Relaxed surfaces of MgAl8Hf2Zn (Pmmm)

Miller indices refer to the conventional cell with roughly a = 4.0 Å, b = 4.0 Å, c = 12.3 Å. A slab's termination, or an adsorbate's site, needn't be the most stable one. Unless it was free, the lattice is the bulk crystal's, which may come from another functional.

A (001) slab (8 Al, 2 Hf, 1 Mg and 1 Zn atoms), relaxed in RPBE with the first 4 atoms held:
12
Lattice="4.0996 0 0 0 4.1148 0 0 0 25.3698" pbc="T T F"
Hf 0 0 11.68
Al 2.05 2.057 11.688
Al 2.05 0 13.734
Zn 0 2.057 13.734
Mg 0 0 7.14
Al 2.05 2.057 7.539
Al 2.05 0 9.522
Al 0 2.057 9.527
Hf 0 0 15.784
Al 2.05 2.057 15.79
Al 2.05 0 17.9
Al 0 2.057 17.89

A (001) slab with H added as an adsorbate (16 Al, 1 H, 4 Hf, 2 Mg and 2 Zn atoms), relaxed in RPBE with the first 16 atoms held:
25
Lattice="4.0996 4.1148 0 -4.0996 4.1148 0 0 0 25.3698" pbc="T T F"
Al 0 2.057 6.23
Al -2.05 4.115 6.22
Al 2.05 4.115 6.22
Al 0 6.172 6.23
Hf 0 0 8.336
Al -2.05 2.057 8.329
Al 2.05 2.057 8.329
Hf 0 4.115 8.336
Zn 0 2.057 10.386
Al -2.05 4.115 10.386
Al 2.05 4.115 10.386
Zn 0 6.172 10.386
Hf 0 0 12.44
Al -2.05 2.057 12.432
Al 2.05 2.057 12.432
Hf 0 4.115 12.44
Al -0.078 6.186 14.547
Al 0.009 2.064 14.564
Al 2.045 4.107 14.568
Al -2.067 4.194 14.554
Al -2.136 2.143 16.323
Al -2.032 6.164 16.636
Mg 0.019 4.096 16.811
Mg -0.146 0.158 16.931
H 2.495 5.714 17.813

A (001) slab with H added as an adsorbate (16 Al, 1 H, 4 Hf, 2 Mg and 2 Zn atoms), relaxed in RPBE with the first 16 atoms held:
25
Lattice="4.0996 4.1148 0 -4.0996 4.1148 0 0 0 25.3698" pbc="T T F"
Mg 0 0 5.89
Mg 0 4.115 5.89
Al -2.05 2.057 6.289
Al 2.05 2.057 6.289
Al 0 2.057 8.277
Al -2.05 4.115 8.272
Al 2.05 4.115 8.272
Al 0 6.172 8.277
Hf 0 0 10.43
Al -2.05 2.057 10.438
Al 2.05 2.057 10.438
Hf 0 4.115 10.43
Zn 0 2.057 12.484
Al -2.05 4.115 12.484
Al 2.05 4.115 12.484
Zn 0 6.172 12.484
Hf -4.09 4.121 14.471
Al 2.043 6.16 14.489
Hf -0.006 4.107 14.615
Al -2.044 6.176 14.581
Al -0.009 2 16.649
Al 2.12 4.169 16.61
Al 0.059 6.235 16.594
Al -2.101 4.09 16.655
H -2.901 5.297 17.742

A (001) slab with N added as an adsorbate (16 Al, 4 Hf, 2 Mg, 1 N and 2 Zn atoms), relaxed in RPBE with the first 16 atoms held:
25
Lattice="4.0996 4.1148 0 -4.0996 4.1148 0 0 0 25.3698" pbc="T T F"
Al 0 2.057 6.23
Al -2.05 4.115 6.22
Al 2.05 4.115 6.22
Al 0 6.172 6.23
Hf 0 0 8.336
Al -2.05 2.057 8.329
Al 2.05 2.057 8.329
Hf 0 4.115 8.336
Zn 0 2.057 10.386
Al -2.05 4.115 10.386
Al 2.05 4.115 10.386
Zn 0 6.172 10.386
Hf 0 0 12.44
Al -2.05 2.057 12.432
Al 2.05 2.057 12.432
Hf 0 4.115 12.44
Al -2.05 4.114 14.519
Al 2.05 4.114 14.519
Al 0 6.172 14.515
Al 0 2.057 14.566
Al -1.98 2.057 16.558
N 0 2.057 16.591
Al 1.98 2.057 16.558
Mg 0 4.253 16.945
Mg 0 8.091 16.945

A (001) slab with N added as an adsorbate (16 Al, 4 Hf, 2 Mg, 1 N and 2 Zn atoms), relaxed in RPBE with the first 16 atoms held:
25
Lattice="4.0996 4.1148 0 -4.0996 4.1148 0 0 0 25.3698" pbc="T T F"
Mg 0 0 5.89
Mg 0 4.115 5.89
Al -2.05 2.057 6.289
Al 2.05 2.057 6.289
Al 0 2.057 8.277
Al -2.05 4.115 8.272
Al 2.05 4.115 8.272
Al 0 6.172 8.277
Hf 0 0 10.43
Al -2.05 2.057 10.438
Al 2.05 2.057 10.438
Hf 0 4.115 10.43
Zn 0 2.057 12.484
Al -2.05 4.115 12.484
Al 2.05 4.115 12.484
Zn 0 6.172 12.484
Al -1.996 6.172 14.35
Al 2.007 6.172 14.463
Hf -0.01 0.059 14.608
Hf -0.01 4.055 14.608
Al 0.762 2.057 16.687
Al -1.99 3.629 16.782
Al 2.109 4.6 16.782
Al -0.306 6.172 16.82
N 1.421 6.172 17.575
